Relaxed structures from a DFT study of an interstitial N2 molecule in amorphous In-Ga oxide (In:Ga = 2:1)

They can include metastable forms and reference structures, such as a clean host or a free molecule. Learned potentials proposed many of the starting structures, and made any amorphous part.

A periodic cell (Ga24In48N2O108), relaxed in r2SCAN:
182
Lattice="13.1928 0 0 0 13.1928 0 0 0 13.1928" pbc="T T T"
O 9.335 3.255 0.119
O 4.689 10.576 0.093
In 8.211 9.275 0.243
O 4.02 2.758 0.279
O 12.119 8.186 0.315
In 11.369 12.168 0.307
In 4.61 7.114 0.39
Ga 0.368 1.698 0.457
O 6.668 2.637 0.622
In 0.504 6.685 0.556
In 3.264 12.001 0.664
In 8.134 12.339 0.758
O 9.671 0.559 0.867
O 6.594 8.033 0.862
In 0.568 9.648 0.899
O 1.775 0.318 1.111
Ga 10.764 4.33 1.076
Ga 10.524 7.577 1.174
Ga 5.274 3.685 1.334
In 7.487 6.119 1.288
O 4.662 0.293 1.422
O 5.509 5.442 1.36
O 1.456 2.958 1.493
O 12.37 0.688 1.559
O 7.258 10.652 1.649
O 9.686 5.903 1.656
In 8.456 2.181 1.814
O 3.8 8.258 1.863
In 5.337 9.66 1.867
O 1.94 10.878 1.902
O 12.219 10.988 1.919
O 12.439 5.265 1.954
O 9.371 8.941 1.97
In 3.103 1.652 2.219
O 10.438 2.958 2.336
O 0.929 7.851 2.304
O 7.405 0.29 2.453
Ga 0.504 4.053 2.612
In 0.561 12.585 2.689
O 4.359 11.332 2.831
O 4.382 3.216 2.917
O 11.281 7.699 2.939
Ga 5.642 12.757 2.974
Ga 11.482 1.629 3.149
In 10.978 9.858 3.132
O 7.373 3.165 3.314
O 7.476 6.428 3.311
O 1.584 5.259 3.498
In 2.676 7.715 3.598
O 12.819 2.88 3.698
In 7.987 9.81 3.675
O 9.478 11.256 3.693
In 9.584 6.418 3.774
In 12.946 6.729 3.774
O 6.064 8.921 3.818
Ga 2.783 10.869 3.8
O 2.147 0.776 3.912
O 4.845 0.867 4.039
O 4.236 6.391 4.022
Ga 5.948 7.021 4.115
O 12.432 0.267 4.22
Ga 5.803 2.502 4.222
O 9.829 1.377 4.295
O 1.084 11.371 4.341
O 6.634 11.701 4.265
In 8.386 12.94 4.393
In 3.371 4.543 4.51
O 9.532 4.526 4.529
Ga 8.601 2.918 4.747
O 3.29 9.362 4.724
O 9.102 8.175 4.829
O 11.879 9.734 4.966
In 0.643 1.826 5.221
O 5.287 3.932 5.247
O 1.097 7.495 5.155
Ga 3.421 0.378 5.295
O 7.175 1.577 5.26
O 11.43 6.373 5.276
In 5.454 10.395 5.449
In 12.58 11.593 5.542
O 3.611 11.738 5.463
O 2.39 3.071 5.597
O 6.402 6.904 5.92
In 10.968 4.423 5.984
O 7.471 9.744 6.071
In 10.826 8.357 6.192
O 12.125 2.637 6.312
Ga 7.841 7.953 6.303
In 10.442 1.076 6.512
O 9.304 2.918 6.486
O 8.825 12.866 6.487
O 1.74 0.711 6.725
O 4.383 1.161 6.688
In 5.538 5.106 6.891
O 3.62 6.017 6.921
Ga 0.849 7.554 6.949
In 6.433 0.734 7.01
In 2.582 10.524 6.953
O 11.956 12.953 6.967
Ga 2.945 2.259 7.279
O 4.636 9.716 7.26
O 0.544 10.978 7.328
O 6.375 11.855 7.274
O 10.395 10.139 7.355
O 9.202 7.516 7.455
In 8.474 11.043 7.493
O 12.353 8.081 7.685
O 2.111 8.62 7.795
O 7.276 4.747 7.901
O 0.722 5.953 7.872
In 4.057 7.795 7.925
O 4.175 3.636 7.966
O 11 4.645 8.047
O 1.419 3.132 8.183
In 0.517 12.932 8.237
In 12.272 2.962 8.399
In 2.466 4.976 8.446
In 8.739 3.257 8.475
Ga 5.187 11.21 8.541
O 3.424 11.793 8.508
O 7.185 1.771 8.621
O 10.361 1.794 8.608
In 12.072 10.042 8.573
O 5.836 7.11 8.736
In 12.186 6.057 9.061
O 8.055 9.68 9.121
Ga 9.268 8.181 9.187
O 12.918 1.281 9.423
O 3.276 1.43 9.455
Ga 7.025 5.67 9.474
O 12.106 11.859 9.647
O 3.006 6.75 9.715
In 4.758 2.972 9.825
O 8.985 12.272 9.804
O 5.654 12.624 9.847
In 10.817 0.314 9.978
O 10.535 6.975 9.991
O 5.114 10.051 9.987
Ga 3.368 12.88 10.039
In 1.436 2.314 10.144
O 12.777 4.072 10.157
O 8.474 4.426 10.223
O 7.989 7.133 10.219
O 1.497 12.49 10.18
In 7.437 0.532 10.331
In 6.408 8.514 10.296
O 0.107 9.533 10.323
O 10.379 9.549 10.256
O 5.592 4.869 10.398
O 2.928 3.983 10.512
In 1.518 7.889 10.672
Ga 8.973 10.682 10.773
O 12.995 6.829 10.854
N 2.886 9.793 10.886
Ga 0.222 11.377 10.897
Ga 4.23 5.997 10.95
O 6.108 2.145 11.144
O 9.03 1.679 11.215
In 11.584 8.307 11.448
In 9.351 6.001 11.521
O 5.065 7.537 11.584
O 7.408 10.01 11.641
In 5.622 11.331 11.617
N 2.681 10.473 11.723
Ga 12.452 4.273 11.924
O 3.913 12.869 11.88
O 11.432 0.394 11.951
In 7.684 3.392 11.95
O 1.331 2.138 12.145
O 6.88 12.911 12.385
O 11.067 5.311 12.584
O 7.681 5.395 12.596
O 3.406 5.733 12.599
Ga 10.32 1.746 12.658
In 2.474 3.873 12.661
O 9.646 7.846 12.664
O 1.542 8.235 12.75
O 13.081 11.166 12.655
In 5.296 1.15 12.811
O 0.729 4.949 12.771
O 9.554 11.115 12.756
O 11.97 2.836 13.076

A periodic cell (Ga24In48N2O108), relaxed in HSE06:
182
Lattice="13.1928 0 0 0 13.1928 0 0 0 13.1928" pbc="T T T"
O 9.321 3.249 0.141
O 4.702 10.594 0.102
In 8.221 9.271 0.247
O 4.013 2.767 0.261
O 12.112 8.178 0.312
In 11.357 12.161 0.289
In 4.65 7.085 0.395
Ga 0.359 1.71 0.453
O 6.665 2.625 0.625
In 0.494 6.693 0.566
In 3.28 12.007 0.68
In 8.126 12.328 0.769
O 9.648 0.556 0.868
O 6.619 8.02 0.863
In 0.555 9.657 0.883
O 1.774 0.318 1.109
Ga 10.752 4.318 1.073
Ga 10.526 7.577 1.183
Ga 5.272 3.669 1.324
In 7.508 6.116 1.28
O 4.652 0.311 1.431
O 5.539 5.42 1.356
O 12.365 0.681 1.538
O 1.446 2.956 1.492
O 7.254 10.636 1.644
O 9.697 5.904 1.669
In 8.448 2.164 1.818
O 3.831 8.229 1.848
In 5.335 9.654 1.859
O 1.935 10.877 1.869
O 12.207 10.982 1.9
O 12.438 5.268 1.955
O 9.378 8.941 1.967
In 3.086 1.651 2.205
O 10.431 2.943 2.339
O 0.942 7.844 2.299
O 7.404 0.266 2.47
Ga 0.495 4.054 2.608
In 0.552 12.581 2.656
O 4.352 11.336 2.817
O 4.384 3.189 2.904
O 11.289 7.715 2.944
Ga 5.639 12.751 2.983
Ga 11.483 1.625 3.148
In 10.97 9.87 3.127
O 7.387 3.12 3.339
O 7.486 6.406 3.302
O 1.594 5.249 3.477
In 2.694 7.701 3.578
O 12.82 2.875 3.692
In 7.981 9.798 3.662
O 9.451 11.242 3.676
In 9.588 6.405 3.781
In 12.95 6.743 3.767
O 6.08 8.897 3.799
Ga 2.779 10.864 3.791
O 2.161 0.789 3.913
O 4.239 6.372 4.025
O 4.863 0.853 4.064
Ga 5.958 6.998 4.106
O 12.449 0.266 4.192
Ga 5.818 2.479 4.24
O 9.831 1.361 4.31
O 1.076 11.368 4.291
O 6.615 11.678 4.275
In 3.375 4.51 4.447
In 8.379 12.918 4.408
O 9.534 4.52 4.551
O 3.344 9.352 4.652
Ga 8.623 2.896 4.761
O 9.103 8.163 4.825
O 11.839 9.778 4.971
O 1.111 7.487 5.139
In 0.639 1.829 5.21
O 5.263 3.911 5.242
Ga 3.418 0.372 5.291
O 7.18 1.561 5.301
O 11.435 6.366 5.256
In 5.425 10.349 5.418
In 12.614 11.606 5.525
O 3.58 11.727 5.469
O 2.371 3.093 5.578
O 6.412 6.878 5.907
In 10.98 4.421 5.981
O 7.446 9.724 6.07
In 10.825 8.36 6.183
O 12.125 2.638 6.313
Ga 7.839 7.939 6.291
In 10.441 1.068 6.525
O 9.315 2.912 6.506
O 8.885 12.814 6.462
O 1.723 0.736 6.725
O 4.353 1.163 6.694
In 5.52 5.089 6.875
Ga 0.87 7.574 6.935
O 11.973 12.96 6.934
In 6.388 0.741 7.03
O 3.649 6.036 6.982
In 2.607 10.577 7.026
Ga 2.924 2.297 7.247
O 4.643 9.742 7.261
O 0.562 11.006 7.322
O 6.411 11.879 7.307
O 9.198 7.525 7.447
O 10.382 10.098 7.391
In 8.469 11.016 7.462
O 12.371 8.106 7.643
O 2.139 8.648 7.752
O 7.239 4.736 7.903
O 0.75 6.006 7.911
In 4.07 7.822 7.944
O 4.161 3.628 7.976
O 11.052 4.664 8.025
O 1.421 3.159 8.184
In 0.499 12.953 8.227
In 12.261 2.965 8.4
In 8.702 3.238 8.475
In 2.472 4.997 8.462
O 3.468 11.816 8.543
O 7.203 1.738 8.622
O 10.362 1.793 8.622
In 12.085 10.042 8.555
Ga 5.228 11.226 8.568
O 5.841 7.153 8.755
In 12.197 6.061 9.063
O 8.075 9.701 9.13
Ga 9.275 8.194 9.175
O 12.926 1.294 9.416
O 3.265 1.44 9.523
Ga 7.009 5.682 9.463
O 12.102 11.859 9.624
O 2.995 6.792 9.741
In 4.72 2.995 9.851
O 9.001 12.296 9.866
O 5.694 12.619 9.884
In 10.818 0.308 9.978
O 10.535 6.977 9.976
O 5.142 10.058 9.999
In 1.426 2.341 10.138
Ga 3.342 12.888 10.072
O 12.762 4.073 10.162
O 8.456 4.425 10.208
O 7.994 7.135 10.205
O 1.484 12.466 10.158
In 6.425 8.523 10.313
O 0.113 9.53 10.294
O 10.382 9.545 10.281
In 7.44 0.538 10.352
O 5.562 4.894 10.372
O 2.9 4.007 10.507
In 1.491 7.886 10.69
Ga 8.977 10.682 10.772
O 12.973 6.839 10.854
N 2.887 9.799 10.897
Ga 0.209 11.362 10.876
Ga 4.234 6.038 10.952
O 6.09 2.165 11.146
O 8.999 1.705 11.237
In 9.346 6.001 11.501
In 11.561 8.293 11.454
O 5.094 7.544 11.605
In 5.635 11.333 11.63
O 7.424 10.011 11.653
N 2.685 10.46 11.74
O 11.398 0.396 11.948
Ga 12.451 4.277 11.932
O 3.912 12.861 11.893
In 7.687 3.388 11.952
O 1.306 2.172 12.138
O 6.871 12.916 12.413
O 11.044 5.292 12.574
O 7.703 5.382 12.596
O 3.429 5.73 12.599
O 13.051 11.153 12.629
Ga 10.299 1.744 12.668
In 2.468 3.889 12.653
O 9.645 7.832 12.671
O 1.509 8.243 12.747
In 5.29 1.151 12.809
O 0.727 4.969 12.775
O 9.551 11.116 12.788
O 11.956 2.84 13.078
